Relaxed structures: ScMoB2

One point defect at a time was put into ScMoB2: B vacancy (8-fold site); Mo vacancy; Sc-on-Mo antisite. The perfect cell has 28 atoms. Its lattice was held, and the atoms relaxed.

ScMoB2 (Amm2), relaxed in PBEsol:
{"group": "Amm2", "cell": {"a": 3.092, "b": 3.238, "c": 8.922}, "sites": [["B", "2a", 0, 0, 0.7124], ["B", "2b", 0.5, 0, 0.6061], ["Mo", "2b", 0.5, 0, 0.289], ["Sc", "2a", 0, 0, 0.9992]]}

ScMoB2 (Amm2), relaxed in r2SCAN+SOC:
{"group": "Amm2", "cell": {"a": 3.106, "b": 3.258, "c": 9.021}, "sites": [["B", "2a", 0, 0, 0.7121], ["B", "2b", 0.5, 0, 0.6078], ["Mo", "2b", 0.5, 0, 0.2881], ["Sc", "2a", 0, 0, 0.9988]]}

A neutral B vacancy (8-fold site) in ScMoB2 (Amm2), 28-atom cell, relaxed in r2SCAN:
27
Lattice="-3.1056 -6.515 0 3.1056 -4.8862 -4.511 3.1056 -4.8862 4.511" pbc="T T T"
Mo 1.55 -12.967 -2.587
Mo 1.556 -9.835 -2.587
Mo 1.515 -6.527 -2.598
B 3.009 -4.889 -2.043
B -0.008 -8.173 -1.889
B 3.106 -8.144 -1.913
B -0.01 -4.875 -1.886
B 1.561 -8.179 -0.969
B 4.65 -8.108 -0.969
B 1.547 -4.888 -0.979
B -1.537 -8.185 -0.937
Sc 3.083 -12.988 0.013
Sc 0.022 -9.814 0.013
Sc 3.092 -9.808 -0.002
Sc 6.196 -9.766 -0.008
Sc 0.015 -6.522 -0.008
Sc 3.119 -6.479 -0.002
Sc 0 -3.257 0.034
Mo 4.636 -8.15 1.901
Mo 1.575 -8.137 1.901
Mo 1.591 -4.874 1.913
Mo 1.553 -11.401 2.024
B 0.097 -6.512 2.468
B 0.008 -9.743 2.622
B 3.116 -6.526 2.625
B 1.559 -6.513 3.532
B 1.537 -9.731 3.574

A neutral B vacancy (8-fold site) in ScMoB2 (Amm2), 28-atom cell, relaxed in PBEsol:
27
Lattice="-3.0921 -6.475 0 3.0921 -4.8563 -4.4608 3.0921 -4.8563 4.4608" pbc="T T T"
Mo 1.543 -12.893 -2.562
Mo 1.549 -9.77 -2.562
Mo 1.51 -6.485 -2.577
B 3 -4.859 -2.017
B -0.006 -8.124 -1.871
B 3.092 -8.094 -1.893
B -0.009 -4.843 -1.87
B 1.541 -4.856 -0.954
B -1.53 -8.135 -0.912
B 1.555 -8.122 -0.941
B 4.629 -8.065 -0.941
Sc 3.07 -12.909 0.008
Sc 0.023 -9.753 0.008
Sc 3.078 -9.749 -0.006
Sc 6.171 -9.707 -0.01
Sc 0.013 -6.48 -0.01
Sc 3.106 -6.439 -0.007
Sc 0 -3.238 0.029
Mo 1.567 -8.089 1.869
Mo 4.618 -8.098 1.869
Mo 1.582 -4.846 1.884
Mo 1.546 -11.331 1.994
B 0.092 -6.473 2.444
B 0.006 -9.682 2.589
B 3.101 -6.488 2.59
B 1.53 -9.671 3.548
B 1.551 -6.475 3.507

A neutral B vacancy (8-fold site) in ScMoB2 (Amm2), 28-atom cell, relaxed in r2SCAN+SOC:
27
Lattice="-3.1056 -6.5164 0 3.1056 -4.8873 -4.5103 3.1056 -4.8873 4.5103" pbc="T T T"
Mo 1.55 -12.971 -2.585
Mo 1.556 -9.836 -2.585
Mo 1.516 -6.528 -2.598
B 3.008 -4.89 -2.043
B -0.008 -8.175 -1.889
B 3.106 -8.145 -1.913
B -0.01 -4.876 -1.886
B 1.561 -8.18 -0.968
B 4.65 -8.111 -0.968
B 1.546 -4.889 -0.978
B -1.537 -8.186 -0.937
Sc 3.083 -12.992 0.013
Sc 0.022 -9.815 0.013
Sc 3.091 -9.812 -0.003
Sc 6.197 -9.768 -0.008
Sc 0.014 -6.523 -0.008
Sc 3.12 -6.479 -0.003
Sc 0 -3.258 0.033
Mo 4.636 -8.152 1.9
Mo 1.575 -8.139 1.9
Mo 1.59 -4.876 1.912
Mo 1.553 -11.404 2.022
B 0.097 -6.514 2.467
B 0.008 -9.745 2.622
B 3.116 -6.527 2.624
B 1.559 -6.515 3.532
B 1.537 -9.734 3.573

A neutral Mo vacancy in ScMoB2 (Amm2), 28-atom cell, relaxed in r2SCAN:
27
Lattice="-3.1056 -6.515 0 3.1056 -4.8862 -4.511 3.1056 -4.8862 4.511" pbc="T T T"
Mo 1.514 -9.746 -2.605
Mo 1.611 -6.518 -2.581
Mo 1.547 -3.333 -2.567
B 3.103 -11.384 -1.936
B 0.035 -8.184 -1.884
B 3.106 -8.144 -1.884
B 0.018 -4.872 -1.898
B 3.108 -4.903 -1.936
B 1.553 -11.401 -1.077
B -1.542 -8.212 -1.072
B 1.571 -8.144 -0.945
B 4.64 -8.144 -0.945
B 1.561 -4.902 -0.948
Sc 3.073 -12.995 0.048
Sc 0.033 -9.807 0.048
Sc 3.066 -9.819 0.047
Sc -0.018 -6.516 -0.045
Sc 3.145 -6.469 0.047
Sc 0 -3.257 0.021
Mo -1.514 -8.17 1.906
Mo 1.558 -8.068 1.944
Mo 1.494 -4.883 1.93
B -0.035 -9.732 2.627
B 3.087 -6.529 2.613
B 1.542 -9.705 3.439
B 1.544 -6.499 3.563
Sc 0.018 -11.4 4.466

A neutral Mo vacancy in ScMoB2 (Amm2), 28-atom cell, relaxed in PBEsol:
27
Lattice="-3.0921 -6.475 0 3.0921 -4.8563 -4.4608 3.0921 -4.8563 4.4608" pbc="T T T"
Mo 1.512 -9.687 -2.593
Mo 1.597 -6.476 -2.564
Mo 1.541 -3.305 -2.552
B 0.034 -8.142 -1.86
B 3.092 -8.094 -1.869
B 3.092 -4.871 -1.919
B 0.02 -4.836 -1.872
B 1.546 -11.331 -1.069
B -1.534 -8.164 -1.026
B 1.565 -8.093 -0.924
B 4.619 -8.094 -0.924
B 1.557 -4.868 -0.924
Sc 3.053 -12.914 0.045
Sc 3.052 -9.758 0.041
Sc 0.039 -9.749 0.045
Sc -0.015 -6.476 -0.046
Sc 3.132 -6.43 0.041
Sc 0 -3.238 0.015
Mo -1.512 -8.12 1.868
Mo 1.551 -8.027 1.909
Mo 1.495 -4.855 1.897
B 0 -6.461 2.542
B -0.034 -9.665 2.601
B 3.072 -6.496 2.588
B 1.534 -9.642 3.434
B 1.535 -6.463 3.537
Sc 0.015 -11.331 4.414

A neutral Mo vacancy in ScMoB2 (Amm2), 28-atom cell, relaxed in r2SCAN+SOC:
27
Lattice="-3.1056 -6.5164 0 3.1056 -4.8873 -4.5103 3.1056 -4.8873 4.5103" pbc="T T T"
Mo 1.515 -9.747 -2.604
Mo 1.611 -6.52 -2.58
Mo 1.546 -3.334 -2.566
B 3.104 -11.387 -1.935
B 0.036 -8.184 -1.884
B 3.106 -8.145 -1.883
B 0.018 -4.874 -1.899
B 3.107 -4.904 -1.935
B 1.553 -11.404 -1.077
B -1.541 -8.212 -1.075
B 1.571 -8.145 -0.943
B 4.64 -8.146 -0.943
B 1.562 -4.902 -0.946
Sc 3.073 -12.999 0.047
Sc 0.033 -9.808 0.047
Sc 3.066 -9.821 0.047
Sc -0.019 -6.516 -0.045
Sc 3.145 -6.47 0.047
Sc 0 -3.258 0.021
Mo -1.515 -8.173 1.907
Mo 1.559 -8.07 1.944
Mo 1.495 -4.884 1.931
B -0.036 -9.736 2.626
B 3.087 -6.529 2.611
B 1.541 -9.708 3.435
B 1.543 -6.501 3.564
Sc 0.019 -11.404 4.466

A neutral Sc-on-Mo antisite in ScMoB2 (Amm2), 28-atom cell, relaxed in r2SCAN:
28
Lattice="-3.1056 -6.515 0 3.1056 -4.8862 -4.511 3.1056 -4.8862 4.511" pbc="T T T"
Mo 1.538 -9.775 -2.602
Mo 1.544 -6.515 -2.592
Mo 1.555 -3.289 -2.577
B 0.016 -11.406 -1.919
B 3.089 -11.397 -1.919
B 0.017 -8.178 -1.909
B 3.106 -8.144 -1.917
B 0.016 -4.856 -1.891
B 1.553 -11.401 -0.978
B 1.564 -8.15 -0.987
B 4.647 -8.138 -0.987
B 1.567 -4.895 -0.963
B -1.558 -8.183 -0.946
Sc 3.113 -13.043 0.004
Sc -0.007 -9.76 0.004
Sc 3.122 -9.748 -0.009
Sc -3.099 -6.515 0.001
Sc -0.006 -6.515 0.001
Sc 3.089 -6.54 -0.009
Sc 0 -3.257 0.032
Sc 1.553 -11.401 1.84
Mo -1.538 -8.141 1.909
Mo 1.551 -8.112 1.934
Mo 1.561 -4.886 1.919
B -0.017 -9.738 2.602
B 3.09 -6.545 2.62
B 1.538 -6.506 3.548
B 1.558 -9.733 3.565

A neutral Sc-on-Mo antisite in ScMoB2 (Amm2), 28-atom cell, relaxed in PBEsol:
28
Lattice="-3.0921 -6.475 0 3.0921 -4.8563 -4.4608 3.0921 -4.8563 4.4608" pbc="T T T"
Mo 1.533 -9.713 -2.583
Mo 1.539 -6.475 -2.57
Mo 1.549 -3.268 -2.557
B 0.014 -11.336 -1.902
B 3.078 -11.326 -1.902
B 0.016 -8.127 -1.888
B 3.092 -8.094 -1.899
B 0.015 -4.826 -1.871
B 1.546 -11.331 -0.967
B 1.556 -8.1 -0.96
B 4.628 -8.088 -0.96
B -1.55 -8.134 -0.921
B 1.56 -4.865 -0.936
Sc 3.097 -12.962 0.001
Sc -0.005 -9.701 0.001
Sc 3.106 -9.69 -0.011
Sc -3.088 -6.475 -0.002
Sc -0.004 -6.475 -0.002
Sc 3.078 -6.498 -0.011
Sc 0 -3.238 0.026
Sc 1.546 -11.331 1.813
Mo -1.533 -8.093 1.877
Mo 1.544 -8.063 1.904
Mo 1.553 -4.857 1.891
B -0.016 -9.68 2.573
B 3.077 -6.505 2.59
B 1.55 -9.673 3.54
B 1.532 -6.467 3.525

A neutral Sc-on-Mo antisite in ScMoB2 (Amm2), 28-atom cell, relaxed in r2SCAN+SOC:
28
Lattice="-3.1056 -6.5164 0 3.1056 -4.8873 -4.5103 3.1056 -4.8873 4.5103" pbc="T T T"
Mo 1.538 -9.777 -2.602
Mo 1.545 -6.516 -2.591
Mo 1.555 -3.29 -2.576
B 0.017 -11.408 -1.919
B 3.089 -11.399 -1.919
B 0.017 -8.179 -1.909
B 3.106 -8.145 -1.917
B 0.016 -4.856 -1.891
B 1.553 -11.404 -0.978
B 1.563 -8.152 -0.986
B 4.648 -8.139 -0.986
B 1.567 -4.897 -0.963
B -1.558 -8.184 -0.945
Sc 3.113 -13.046 0.004
Sc -0.008 -9.761 0.004
Sc 3.121 -9.75 -0.008
Sc -3.099 -6.516 0
Sc -0.007 -6.516 0
Sc 3.09 -6.541 -0.008
Sc 0 -3.258 0.032
Sc 1.553 -11.404 1.839
Mo -1.538 -8.143 1.908
Mo 1.55 -8.113 1.934
Mo 1.56 -4.887 1.919
B -0.017 -9.741 2.602
B 3.09 -6.547 2.619
B 1.538 -6.507 3.548
B 1.558 -9.736 3.565
